Relaxed surfaces of HfN3YTh (P3m1)

Miller indices refer to the conventional cell with roughly a = 3.4 Å, c = 8.5 Å. A slab's termination, or an adsorbate's site, needn't be the most stable one. Unless it was free, the lattice is the bulk crystal's, which may come from another functional.

A (11-20) slab with Hf2N2Y2 beyond the crystal's formula (Hf8N20Th6Y8), relaxed in r2SCAN:
42
Lattice="5.8442 0 0 0 8.6625 0 0 0 27.4296" pbc="T T F"
Y 0.785 2.487 7.765
Hf 3.126 0.091 8.141
N 4.848 1.18 8.132
N 0.105 4.039 9.345
Th 1.841 5.685 9.331
N 1.969 1.228 9.49
Y 3.928 2.823 9.5
N 3.865 7.532 9.592
Hf 5.79 0.019 9.689
N 2.916 4.208 11.112
Th 4.884 5.767 11.061
N 4.905 1.256 11.234
Y 1.01 2.771 11.177
N 1.001 7.465 11.22
Hf 2.864 8.633 11.272
Th 1.933 5.747 12.83
N 1.944 1.252 12.893
Y 3.914 2.776 12.867
N 0.002 4.167 12.852
N 3.897 7.469 12.858
Hf 5.841 8.636 12.888
N 4.866 1.252 14.537
Hf 2.919 8.636 14.541
Y 0.992 2.776 14.563
N 2.924 4.167 14.578
Th 4.855 5.747 14.6
N 0.974 7.469 14.571
N 1.982 1.256 16.196
N 3.923 7.465 16.209
Hf 5.786 8.633 16.157
Y 3.932 2.771 16.253
N 5.838 4.208 16.318
Th 1.962 5.767 16.369
Hf 2.868 0.019 17.741
N 0.943 7.532 17.838
N 4.891 1.228 17.94
Y 1.006 2.823 17.93
N 3.027 4.039 18.084
Th 4.763 5.685 18.098
Hf 0.204 0.091 19.289
N 1.926 1.18 19.297
Y 3.707 2.487 19.664

A (11-20) slab with Hf2Y2 beyond the crystal's formula (Hf14N36Th12Y14), relaxed in r2SCAN:
76
Lattice="5.8442 0 0 0 17.325 0 0 0 27.4296" pbc="T T F"
Y 0.793 2.537 7.789
N 4.854 1.181 8.137
Hf 3.131 0.083 8.154
Y 4.106 11.561 9.308
Th 1.761 14.328 9.339
N 0.137 4.053 9.373
Th 1.958 5.756 9.356
N 1.967 1.231 9.49
Y 3.928 2.832 9.487
N 5.838 12.898 9.555
N 3.861 16.203 9.607
Hf 5.79 0.029 9.692
N 3.935 7.464 9.722
Hf 5.639 8.57 9.761
N 2.938 12.779 10.981
N 2.909 4.203 11.116
Th 4.912 5.705 11.088
Th 4.841 14.424 11.112
N 4.908 1.253 11.238
Y 1.017 2.772 11.177
N 0.982 7.489 11.163
N 4.848 9.894 11.158
Y 0.989 11.437 11.157
N 1.001 16.125 11.227
Hf 2.928 8.565 11.278
Hf 2.861 17.285 11.282
Th 1.925 5.742 12.833
Y 3.889 11.404 12.827
N 0.009 12.772 12.841
Th 1.925 14.386 12.841
N 1.944 1.249 12.892
Y 3.914 2.761 12.864
N 0.01 4.13 12.864
N 3.883 7.47 12.864
Hf 0.024 8.641 12.909
N 1.934 9.902 12.903
N 3.886 16.144 12.881
Hf 5.844 17.287 12.888
N 4.866 1.249 14.538
Hf 2.946 8.641 14.521
N 4.856 9.902 14.526
N 0.964 16.144 14.549
Hf 2.921 17.287 14.541
Y 0.992 2.761 14.566
N 2.932 4.13 14.566
Th 4.847 5.742 14.597
N 0.961 7.47 14.565
Y 0.967 11.404 14.602
N 2.931 12.772 14.588
Th 4.847 14.386 14.589
Hf 5.783 17.285 16.148
N 1.985 1.253 16.191
Hf 0.005 8.565 16.151
N 3.923 16.125 16.202
Y 3.939 2.772 16.253
N 5.831 4.203 16.314
Th 1.99 5.705 16.341
N 3.904 7.489 16.267
N 1.926 9.894 16.272
Y 3.911 11.437 16.273
Th 1.919 14.424 16.318
N 0.016 12.779 16.449
Hf 2.868 0.029 17.738
N 1.013 7.464 17.707
Hf 2.717 8.57 17.669
N 0.939 16.203 17.822
N 4.889 1.231 17.94
Y 1.006 2.832 17.943
N 2.916 12.898 17.874
N 3.059 4.053 18.056
Th 4.88 5.756 18.074
Y 1.184 11.561 18.121
Th 4.683 14.328 18.091
Hf 0.208 0.083 19.276
N 1.932 1.181 19.292
Y 3.715 2.537 19.64

A (11-20) slab with HfNThY3 beyond the crystal's formula (Hf14N40Th14Y16), relaxed in r2SCAN:
84
Lattice="5.8442 0 0 0 17.325 0 0 0 27.4296" pbc="T T F"
Th 1.708 5.262 7.501
Y 4.036 2.585 7.813
Y 3.735 11.233 7.787
N 5.821 4.001 7.87
Hf 0.258 8.746 8.102
N 1.956 9.871 8.129
N 2.887 4.111 9.216
Th 4.912 14.458 9.295
Th 4.888 5.725 9.372
N 4.876 9.915 9.45
N 3.08 12.743 9.352
Y 0.905 2.665 9.516
Y 1.018 11.518 9.475
N 4.743 1.305 9.585
N 0.978 7.578 9.585
Hf 2.887 8.716 9.684
N 1 16.091 9.721
Hf 2.831 17.314 9.752
N 0 4.138 11.118
Th 1.938 5.77 11.081
N 0.009 12.92 11.082
Th 2.02 14.419 11.062
Hf 5.776 17.31 11.142
N 1.944 1.22 11.214
Y 3.864 2.795 11.189
N 3.921 7.502 11.234
N 1.991 9.942 11.233
Y 3.956 11.472 11.17
N 3.921 16.154 11.167
Hf 5.82 8.65 11.268
Th 4.879 14.441 12.827
N 4.846 1.252 12.893
Y 0.953 2.768 12.87
N 2.9 4.156 12.866
Th 4.858 5.759 12.861
N 0.983 7.506 12.873
Hf 2.93 8.677 12.899
N 4.88 9.94 12.887
Y 1.006 11.469 12.859
N 2.953 12.835 12.866
N 0.977 16.134 12.866
Hf 2.899 17.308 12.929
N 1.924 1.252 14.537
Hf 0.008 8.677 14.531
N 1.958 9.94 14.542
Hf 5.821 17.308 14.501
Y 3.875 2.768 14.56
N 5.822 4.156 14.564
Th 1.936 5.759 14.569
N 3.905 7.506 14.557
Y 3.928 11.469 14.57
N 0.031 12.835 14.564
Th 1.957 14.441 14.602
N 3.899 16.134 14.564
N 4.866 1.22 16.216
Y 0.942 2.795 16.24
N 0.999 7.502 16.196
Hf 2.898 8.65 16.162
N 4.913 9.942 16.196
N 2.922 4.138 16.312
Th 4.86 5.77 16.348
Y 1.033 11.472 16.259
N 2.931 12.92 16.347
N 0.999 16.154 16.263
Hf 2.853 17.31 16.288
Th 4.942 14.419 16.368
Hf 5.809 8.716 17.746
N 3.922 16.091 17.708
Hf 5.753 17.314 17.678
N 1.821 1.305 17.844
N 3.9 7.578 17.845
Y 3.827 2.665 17.914
N 1.954 9.915 17.98
Y 3.94 11.518 17.954
Th 1.966 5.725 18.057
N 0.158 12.743 18.077
Th 1.99 14.458 18.134
N 5.809 4.111 18.214
Hf 3.18 8.746 19.328
N 4.878 9.871 19.3
Y 1.114 2.585 19.616
N 2.899 4.001 19.56
Y 0.813 11.233 19.642
Th 4.63 5.262 19.929

A (11-20) slab with Hf2Th2 beyond the crystal's formula (Hf14N36Th14Y12), relaxed in r2SCAN:
76
Lattice="5.8442 0 0 0 17.325 0 0 0 27.4296" pbc="T T F"
Th 5.148 5.881 7.82
N 0.963 7.576 8.024
Hf 2.72 8.615 8.142
Th 1.701 14.147 9.232
N 5.705 4.218 9.337
Y 3.788 2.681 9.432
Y 4.011 11.441 9.402
Th 1.929 5.73 9.508
N 3.884 7.485 9.461
N 0.027 12.81 9.542
N 1.977 9.79 9.62
Hf 0.043 8.57 9.669
Hf 0.239 0.027 9.77
N 1.914 1.164 9.768
N 2.908 12.806 10.983
N 4.867 1.233 11.071
Y 0.916 2.826 11.108
N 2.931 4.017 11.064
Y 1.004 11.372 11.134
Th 4.887 14.398 11.093
Th 4.827 5.731 11.166
N 4.85 9.959 11.186
N 1.015 16.174 11.218
Hf 2.885 0.04 11.292
N 0.958 7.5 11.257
Hf 2.96 8.638 11.27
N 0.007 12.829 12.842
Th 1.952 14.411 12.791
N 1.982 1.222 12.901
Y 3.894 2.753 12.872
N 5.831 4.106 12.87
Th 1.918 5.739 12.876
N 3.919 7.516 12.92
Hf 5.842 8.667 12.905
N 1.967 9.925 12.877
Y 3.915 11.458 12.85
N 3.932 16.137 12.909
Hf 0.01 17.269 12.934
N 4.904 1.222 14.529
N 0.997 7.516 14.509
Hf 2.92 8.667 14.525
N 1.01 16.137 14.521
Hf 2.932 17.269 14.496
Y 0.972 2.753 14.557
N 2.909 4.106 14.559
Th 4.84 5.739 14.553
N 4.889 9.925 14.553
Y 0.993 11.458 14.579
N 2.929 12.829 14.587
Th 4.874 14.411 14.638
Hf 5.807 0.04 16.137
N 3.88 7.5 16.172
Hf 0.038 8.638 16.16
N 1.928 9.959 16.244
N 3.937 16.174 16.212
Y 3.838 2.826 16.322
Th 1.905 5.731 16.264
Y 3.926 11.372 16.296
Th 1.965 14.398 16.336
N 1.945 1.233 16.359
N 0.009 4.017 16.366
N 5.83 12.806 16.446
Hf 3.161 0.027 17.66
N 4.836 1.164 17.661
Hf 2.965 8.57 17.76
N 4.9 9.79 17.81
Th 4.851 5.73 17.921
N 2.95 12.81 17.887
Y 0.866 2.681 17.998
N 0.962 7.485 17.968
Y 1.089 11.441 18.028
N 2.783 4.218 18.093
Th 4.624 14.147 18.198
Hf 5.642 8.615 19.287
N 3.885 7.576 19.406
Th 2.226 5.881 19.61

A (11-20) slab with Hf2 beyond the crystal's formula (Hf14N36Th12Y12), relaxed in r2SCAN:
74
Lattice="5.8442 0 0 0 17.325 0 0 0 25.7425" pbc="T T F"
Th 4.669 5.687 7.65
Y 0.97 2.661 7.767
N 2.97 4.22 7.834
Hf 3.178 0.043 8.134
N 4.877 1.149 8.107
N 1.018 7.532 8.066
Hf 2.713 8.628 8.139
N 0.002 4.102 9.288
Th 1.73 14.296 9.311
N 2.001 1.248 9.435
Th 1.901 5.69 9.386
Y 4.029 11.446 9.436
Y 3.912 2.814 9.454
N 3.877 7.492 9.471
Hf 5.828 0.033 9.645
Hf 0.018 8.546 9.617
N 1.976 9.808 9.616
N 0.013 12.879 9.561
N 3.897 16.191 9.591
N 2.913 12.83 10.984
Y 1.002 11.397 11.124
Th 4.846 14.42 11.09
N 4.941 1.223 11.232
Y 1.005 2.765 11.183
N 2.924 4.128 11.19
Th 4.835 5.739 11.152
N 0.935 7.484 11.233
Hf 2.942 8.636 11.243
N 4.848 9.967 11.172
N 1.044 16.103 11.187
Hf 2.897 17.283 11.265
N 1.955 1.258 12.871
Y 3.926 2.743 12.871
N 0.006 4.143 12.871
Th 1.921 5.733 12.871
N 3.931 7.473 12.871
Hf 5.834 8.667 12.871
N 1.961 9.909 12.871
Y 3.92 11.453 12.871
N 0.008 12.82 12.871
Th 1.917 14.404 12.871
N 3.887 16.132 12.871
Hf 0.027 17.269 12.871
N 4.941 1.223 14.511
N 0.935 7.484 14.509
Hf 2.942 8.636 14.499
Hf 2.897 17.283 14.478
Y 1.005 2.765 14.56
N 2.924 4.128 14.553
Th 4.835 5.739 14.591
N 4.848 9.967 14.57
Y 1.002 11.397 14.618
N 1.044 16.103 14.556
Th 4.846 14.42 14.652
N 2.913 12.83 14.759
Hf 5.828 0.033 16.098
Hf 0.018 8.546 16.125
N 1.976 9.808 16.126
N 0.013 12.879 16.181
N 3.897 16.191 16.151
N 2.001 1.248 16.308
Y 3.912 2.814 16.288
N 3.877 7.492 16.272
Y 4.029 11.446 16.306
Th 1.901 5.69 16.357
Th 1.73 14.296 16.431
N 0.002 4.102 16.454
Hf 3.178 0.043 17.608
N 4.877 1.149 17.635
Hf 2.713 8.628 17.604
N 1.018 7.532 17.677
N 2.97 4.22 17.909
Y 0.97 2.661 17.976
Th 4.669 5.687 18.093

A (11-20) slab with HfNTh3Y3 beyond the crystal's formula (Hf12N34Th14Y14), relaxed in r2SCAN:
74
Lattice="5.8442 0 0 0 17.325 0 0 0 27.4296" pbc="T T F"
Th 1.759 5.461 7.697
Y 4.091 2.776 7.774
N 0.043 4.086 7.92
N 2.921 4.111 9.263
Y 1.147 11.505 9.336
Th 4.627 14.171 9.254
Y 0.952 2.669 9.515
Th 4.932 5.81 9.455
N 4.788 1.282 9.639
N 0.989 7.513 9.617
N 2.916 12.831 9.553
Hf 3.085 0.081 9.744
Hf 2.744 8.524 9.716
N 5.83 12.813 10.954
N 0.03 4.104 11.145
N 1.934 9.919 11.133
Th 1.953 14.413 11.103
N 1.972 1.199 11.185
Y 3.891 2.84 11.181
Th 1.943 5.708 11.16
N 3.9 7.536 11.191
Y 3.898 11.42 11.185
N 3.937 16.193 11.192
Hf 5.776 0.04 11.29
Hf 0.049 8.591 11.28
Y 0.96 11.442 12.828
N 2.929 12.813 12.839
Th 4.861 14.431 12.803
N 4.897 1.236 12.886
Y 0.992 2.75 12.875
N 2.928 4.121 12.899
Th 4.868 5.747 12.869
N 0.983 7.515 12.882
Hf 2.945 8.685 12.91
N 4.864 9.933 12.906
N 0.98 16.143 12.895
Hf 2.896 17.285 12.901
N 1.975 1.236 14.544
N 0.006 4.121 14.531
N 3.905 7.515 14.548
Hf 0.023 8.685 14.519
N 1.942 9.933 14.523
N 3.902 16.143 14.535
Hf 5.818 17.285 14.528
Y 3.914 2.75 14.555
Th 1.946 5.747 14.56
Y 3.882 11.442 14.602
N 0.007 12.813 14.59
Th 1.939 14.431 14.627
Hf 2.854 0.04 16.139
Hf 2.971 8.591 16.15
N 4.894 1.199 16.244
Y 0.969 2.84 16.248
N 0.978 7.536 16.238
Y 0.976 11.42 16.245
N 1.015 16.193 16.237
N 2.952 4.104 16.285
Th 4.865 5.708 16.27
N 4.856 9.919 16.296
Th 4.875 14.413 16.326
N 2.908 12.813 16.476
Hf 0.163 0.081 17.686
Hf 5.666 8.524 17.713
N 1.866 1.282 17.79
N 3.911 7.513 17.813
Y 3.874 2.669 17.914
N 5.838 12.831 17.876
Th 2.009 5.81 17.975
Y 4.069 11.505 18.093
N 5.843 4.111 18.167
Th 1.705 14.171 18.176
N 2.965 4.086 19.51
Y 1.168 2.776 19.656
Th 4.681 5.461 19.732

A (11-20) slab with Hf2N2Th2 beyond the crystal's formula (Hf8N20Th8Y6), relaxed in r2SCAN:
42
Lattice="5.8442 0 0 0 8.6625 0 0 0 27.4296" pbc="T T F"
Th 5.15 5.933 7.796
N 0.942 7.573 8.004
Hf 2.714 8.589 8.128
Y 3.934 2.775 9.42
N 5.765 4.232 9.363
N 3.893 7.481 9.45
Th 1.922 5.71 9.509
N 1.971 1.119 9.602
Hf 0.047 8.576 9.671
Y 0.959 2.747 11.089
N 2.922 4.036 11.085
N 4.845 1.277 11.167
Th 4.841 5.735 11.166
N 0.963 7.493 11.247
Hf 2.946 8.625 11.267
N 1.953 1.23 12.861
Y 3.9 2.741 12.857
N 0.002 4.096 12.851
Th 1.924 5.715 12.876
N 3.917 7.506 12.908
Hf 0.01 8.637 12.903
N 0.995 7.506 14.521
Hf 2.933 8.637 14.526
N 4.875 1.23 14.568
Y 0.978 2.741 14.573
N 2.924 4.096 14.579
Th 4.846 5.715 14.553
N 3.885 7.493 16.183
Hf 0.024 8.625 16.162
N 1.923 1.277 16.263
Y 3.881 2.747 16.34
N 0 4.036 16.345
Th 1.919 5.735 16.264
N 4.893 1.119 17.828
Hf 2.969 8.576 17.759
Th 4.844 5.71 17.921
Y 1.012 2.775 18.009
N 0.971 7.481 17.98
N 2.843 4.232 18.067
Hf 5.636 8.589 19.301
N 3.864 7.573 19.425
Th 2.228 5.933 19.634

A (11-20) slab with Hf4N6Y4 beyond the crystal's formula (Hf14N36Th10Y14), relaxed in r2SCAN:
74
Lattice="5.8442 0 0 0 17.325 0 0 0 25.7425" pbc="T T F"
Y 0.761 2.461 7.776
Y 0.734 11.271 7.788
Hf 3.1 0.078 8.134
N 4.827 1.16 8.131
N 1.328 7.559 8.069
N 4.891 9.889 8.116
Hf 3.037 8.72 8.199
Th 1.779 5.706 9.177
N 0.069 4.015 9.351
N 0.076 12.72 9.361
Th 1.845 14.37 9.354
N 1.954 1.223 9.493
Y 3.907 2.803 9.5
Hf 0.075 8.609 9.477
N 1.956 9.942 9.503
Y 3.916 11.443 9.522
N 3.9 7.507 9.573
N 3.846 16.18 9.585
Hf 5.769 0.006 9.68
N 2.918 4.241 11.097
Th 4.854 5.758 11.089
N 2.897 12.887 11.101
Th 4.867 14.423 11.055
N 4.88 1.257 11.232
Y 1.001 2.778 11.179
N 1.016 7.422 11.187
Y 0.985 11.418 11.192
N 0.998 16.116 11.216
Hf 2.928 8.656 11.297
N 4.874 9.919 11.255
Hf 2.859 17.302 11.257
N 1.937 1.268 12.871
Y 3.914 2.783 12.871
N 5.826 4.199 12.871
Th 1.934 5.757 12.871
N 3.909 7.437 12.871
Hf 5.816 8.655 12.871
N 1.947 9.931 12.871
Y 3.907 11.472 12.871
N 5.816 12.857 12.871
Th 1.919 14.427 12.871
N 3.893 16.11 12.871
Hf 5.822 17.288 12.871
Hf 2.928 8.656 14.446
N 4.88 1.257 14.51
N 4.874 9.919 14.488
N 0.998 16.116 14.527
Hf 2.859 17.302 14.485
Y 1.001 2.778 14.563
N 2.918 4.241 14.645
N 1.016 7.422 14.555
Y 0.985 11.418 14.55
N 2.897 12.887 14.642
Th 4.854 5.758 14.654
Th 4.867 14.423 14.687
Hf 5.769 0.006 16.062
N 1.954 1.223 16.249
Y 3.907 2.803 16.242
N 3.9 7.507 16.17
N 1.956 9.942 16.24
Y 3.916 11.443 16.22
N 3.846 16.18 16.157
Hf 0.075 8.609 16.265
N 0.069 4.015 16.392
N 0.076 12.72 16.381
Th 1.845 14.37 16.388
Th 1.779 5.706 16.566
Hf 3.037 8.72 17.543
Hf 3.1 0.078 17.609
N 4.827 1.16 17.612
N 4.891 9.889 17.626
N 1.328 7.559 17.673
Y 0.761 2.461 17.966
Y 0.734 11.271 17.955

A (11-20) slab with Y2 beyond the crystal's formula (Hf12N36Th12Y14), relaxed in r2SCAN:
74
Lattice="5.8442 0 0 0 17.325 0 0 0 25.7425" pbc="T T F"
Th 4.699 5.208 7.409
Y 1.137 2.593 7.789
N 2.95 4.001 7.83
Y 0.734 11.311 7.793
N 1.2 7.506 8.118
Hf 3.023 8.662 8.142
N 4.842 9.909 8.104
N 5.819 4.166 9.194
Th 1.969 5.736 9.34
Th 2.001 14.477 9.316
N 0.117 12.756 9.363
Y 3.843 2.687 9.512
Hf 0.059 8.639 9.476
N 1.943 9.957 9.456
Y 3.904 11.455 9.487
N 1.834 1.309 9.599
N 3.919 7.543 9.573
Hf 5.753 0.009 9.738
N 3.919 16.084 9.729
N 2.891 12.976 11.043
Hf 2.854 0.011 11.14
N 2.94 4.126 11.141
Th 4.846 5.771 11.136
Th 4.937 14.414 11.057
N 1.017 16.133 11.116
N 4.862 1.213 11.204
Y 0.949 2.81 11.188
N 0.98 7.502 11.221
Y 0.992 11.47 11.174
Hf 2.923 8.684 11.289
N 4.848 9.977 11.259
N 1.909 1.258 12.871
Y 3.867 2.759 12.871
N 5.808 4.171 12.871
Th 1.925 5.76 12.871
N 3.91 7.492 12.871
Hf 5.818 8.714 12.871
N 1.949 9.963 12.871
Y 3.907 11.504 12.871
N 0 12.858 12.871
Th 1.964 14.484 12.871
N 3.907 16.101 12.871
Hf 5.817 17.287 12.871
N 4.862 1.213 14.538
N 0.98 7.502 14.522
Hf 2.923 8.684 14.453
N 4.848 9.977 14.483
Hf 2.854 0.011 14.602
Y 0.949 2.81 14.555
N 2.94 4.126 14.602
Th 4.846 5.771 14.607
Y 0.992 11.47 14.568
N 1.017 16.133 14.626
N 2.891 12.976 14.7
Th 4.937 14.414 14.685
Hf 5.753 0.009 16.005
N 3.919 16.084 16.014
N 1.834 1.309 16.143
Y 3.843 2.687 16.23
N 3.919 7.543 16.17
Hf 0.059 8.639 16.267
N 1.943 9.957 16.286
Y 3.904 11.455 16.256
Th 1.969 5.736 16.403
N 0.117 12.756 16.379
Th 2.001 14.477 16.427
N 5.819 4.166 16.549
N 1.2 7.506 17.624
Hf 3.023 8.662 17.6
N 4.842 9.909 17.638
N 2.95 4.001 17.913
Y 0.734 11.311 17.95
Y 1.137 2.593 17.954
Th 4.699 5.208 18.333

A (11-20) slab with Hf2N2Th2Y2 beyond the crystal's formula (Hf7N17Th7Y7), relaxed in r2SCAN:
38
Lattice="5.8442 0 0 0 8.6625 0 0 0 25.7425" pbc="T T F"
Th 5.096 6.175 7.618
Y 0.821 2.72 7.782
N 0.993 7.576 7.964
Hf 2.778 8.596 8.081
N 0.005 4.06 9.345
Th 1.922 5.71 9.421
N 1.933 1.221 9.513
Y 3.888 2.731 9.509
N 3.921 7.49 9.47
Hf 0.054 8.606 9.668
Th 4.87 5.702 11.103
N 4.848 1.226 11.232
Y 0.968 2.728 11.157
N 2.927 4.084 11.151
N 0.989 7.458 11.219
Hf 2.946 8.604 11.241
N 1.948 1.212 12.871
Y 3.9 2.718 12.871
N 5.833 4.133 12.871
Th 1.941 5.701 12.871
N 3.919 7.429 12.871
Hf 0.002 8.624 12.871
N 4.848 1.226 14.511
N 0.989 7.458 14.523
Hf 2.946 8.604 14.502
Y 0.968 2.728 14.585
N 2.927 4.084 14.591
Th 4.87 5.702 14.64
Hf 0.054 8.606 16.075
N 1.933 1.221 16.23
Y 3.888 2.731 16.233
Th 1.922 5.71 16.321
N 3.921 7.49 16.272
N 0.005 4.06 16.398
Hf 2.778 8.596 17.661
N 0.993 7.576 17.779
Y 0.821 2.72 17.961
Th 5.096 6.175 18.125

A (11-20) slab with Hf2N2 beyond the crystal's formula (Hf14N38Th12Y12), relaxed in r2SCAN:
76
Lattice="5.8442 0 0 0 17.325 0 0 0 25.7425" pbc="T T F"
Th 4.624 14.33 7.623
Y 0.906 11.423 7.759
N 2.946 12.875 7.847
N 1.349 7.521 8.055
N 4.895 9.846 8.078
N 1.016 16.209 8.077
Hf 2.704 17.305 8.141
Hf 3.082 8.676 8.197
Th 1.742 5.655 9.143
N 5.819 12.783 9.304
Hf 0.102 8.628 9.427
N 1.971 9.951 9.447
Th 1.891 14.366 9.401
Y 4.039 2.776 9.455
Y 3.895 11.452 9.46
N 3.871 16.169 9.479
N 1.966 1.152 9.623
N 5.824 4.249 9.616
N 3.909 7.486 9.576
Hf 0.01 17.214 9.625
N 2.921 4.167 10.981
Y 1.007 2.753 11.129
Th 4.815 5.75 11.111
N 1.026 7.363 11.124
N 4.845 1.305 11.177
Y 0.974 11.397 11.187
N 2.897 12.786 11.185
Th 4.82 14.402 11.155
N 0.924 16.151 11.233
Hf 2.934 17.305 11.248
Hf 2.941 8.622 11.302
N 4.909 9.872 11.252
Hf 5.825 0.01 12.871
N 1.958 1.253 12.871
Y 3.922 2.79 12.871
N 0.027 4.161 12.871
Th 1.921 5.739 12.871
N 3.893 7.454 12.871
Hf 5.822 8.635 12.871
N 1.942 9.899 12.871
Y 3.903 11.415 12.871
N 5.832 12.792 12.871
Th 1.902 14.394 12.871
N 3.918 16.139 12.871
Hf 2.941 8.622 14.441
N 4.909 9.872 14.49
N 0.924 16.151 14.509
Hf 2.934 17.305 14.494
N 4.845 1.305 14.565
Y 1.007 2.753 14.614
Th 4.815 5.75 14.631
N 1.026 7.363 14.619
Y 0.974 11.397 14.555
N 2.897 12.786 14.557
Th 4.82 14.402 14.588
N 2.921 4.167 14.761
N 1.966 1.152 16.119
N 5.824 4.249 16.126
Hf 0.01 17.214 16.117
N 3.909 7.486 16.166
Y 4.039 2.776 16.287
Hf 0.102 8.628 16.316
N 1.971 9.951 16.296
Y 3.895 11.452 16.282
Th 1.891 14.366 16.341
N 3.871 16.169 16.264
N 5.819 12.783 16.438
Th 1.742 5.655 16.599
Hf 3.082 8.676 17.545
Hf 2.704 17.305 17.601
N 1.349 7.521 17.687
N 4.895 9.846 17.664
N 1.016 16.209 17.666
N 2.946 12.875 17.896
Y 0.906 11.423 17.984
Th 4.624 14.33 18.12

A (11-20) slab with Hf2N4Y2 beyond the crystal's formula (Hf14N40Th12Y14), relaxed in r2SCAN:
80
Lattice="5.8442 0 0 0 17.325 0 0 0 27.4296" pbc="T T F"
Y 0.758 11.299 7.795
N 1.314 7.544 8.055
N 4.895 9.88 8.119
Hf 3.039 8.693 8.21
Th 1.568 5.624 9.074
Th 2.059 14.421 9.348
Y 3.78 2.765 9.434
N 0.14 12.712 9.374
Hf 0.07 8.603 9.488
N 1.967 9.929 9.5
Y 3.941 11.452 9.506
N 5.69 4.175 9.569
N 3.884 7.541 9.613
N 1.84 1.183 9.738
N 3.988 16.065 9.7
Hf 0.099 17.294 9.823
N 2.854 4.144 10.965
N 4.825 1.282 11.069
Y 0.904 2.779 11.127
Th 4.75 5.734 11.054
N 2.941 12.847 11.112
Th 4.964 14.397 11.076
Hf 2.968 17.295 11.085
N 0.992 7.44 11.205
Y 1.019 11.435 11.184
N 1.018 16.141 11.216
Hf 2.916 8.65 11.327
N 4.883 9.91 11.258
Hf 5.819 8.631 12.841
Th 1.982 14.403 12.829
Y 3.842 2.788 12.869
N 5.794 4.15 12.851
Th 1.878 5.752 12.854
N 3.867 7.477 12.872
N 1.956 9.909 12.88
Y 3.93 11.446 12.869
N 0.045 12.79 12.859
N 3.939 16.156 12.874
N 1.933 1.258 12.958
Hf 0.036 17.297 13.005
Hf 2.958 17.297 14.425
N 4.855 1.258 14.471
N 4.878 9.909 14.55
Y 0.92 2.788 14.561
N 2.871 4.15 14.579
Th 4.8 5.752 14.576
N 0.945 7.477 14.558
Hf 2.897 8.631 14.589
Y 1.008 11.446 14.561
N 2.967 12.79 14.571
Th 4.904 14.403 14.6
N 1.017 16.156 14.555
Hf 5.838 8.65 16.103
N 3.914 7.44 16.224
N 1.961 9.91 16.171
Y 3.941 11.435 16.246
N 3.94 16.141 16.214
Y 3.826 2.779 16.303
N 0.019 12.847 16.318
Hf 0.046 17.295 16.345
N 1.902 1.282 16.361
Th 1.828 5.734 16.376
Th 2.041 14.397 16.354
N 5.776 4.144 16.465
Hf 3.021 17.294 17.606
N 4.762 1.183 17.692
N 1.066 16.065 17.729
N 0.962 7.541 17.816
N 2.768 4.175 17.86
Hf 2.992 8.603 17.942
N 4.889 9.929 17.93
Y 1.019 11.452 17.924
Y 0.858 2.765 17.996
N 3.062 12.712 18.055
Th 4.981 14.421 18.082
Th 4.49 5.624 18.355
Hf 0.117 8.693 19.219
N 1.972 9.88 19.31
N 4.236 7.544 19.375
Y 3.68 11.299 19.634

A (11-20) slab with N2Th2Y2 beyond the crystal's formula (Hf6N20Th8Y8), relaxed in r2SCAN:
42
Lattice="5.8442 0 0 0 8.6625 0 0 0 27.4296" pbc="T T F"
Y 4.096 2.698 7.832
Th 1.668 5.757 7.831
N 0.029 4.118 7.912
N 2.922 4.117 9.24
Th 4.874 5.726 9.441
Y 0.967 2.74 9.478
N 1.053 7.465 9.527
N 4.771 1.328 9.568
Hf 2.932 8.649 9.715
N 0.012 4.115 11.141
Hf 0.021 8.612 11.093
N 1.957 1.206 11.177
Y 3.888 2.786 11.189
Th 1.969 5.739 11.167
N 3.91 7.531 11.199
N 4.855 1.243 12.898
Y 0.965 2.745 12.862
N 2.92 4.103 12.905
Th 4.876 5.739 12.864
N 0.992 7.498 12.865
Hf 2.927 8.643 12.934
N 1.933 1.243 14.532
N 5.842 4.103 14.525
Hf 0.004 8.643 14.496
Y 3.887 2.745 14.568
Th 1.954 5.739 14.566
N 3.914 7.498 14.565
Y 0.965 2.786 16.24
N 0.988 7.531 16.231
N 4.879 1.206 16.253
N 2.934 4.115 16.289
Th 4.891 5.739 16.263
Hf 2.943 8.612 16.337
Hf 0.01 8.649 17.714
N 1.849 1.328 17.861
N 3.975 7.465 17.903
Y 3.889 2.74 17.951
Th 1.952 5.726 17.989
N 0 4.117 18.189
N 2.951 4.118 19.518
Y 1.174 2.698 19.598
Th 4.59 5.757 19.599
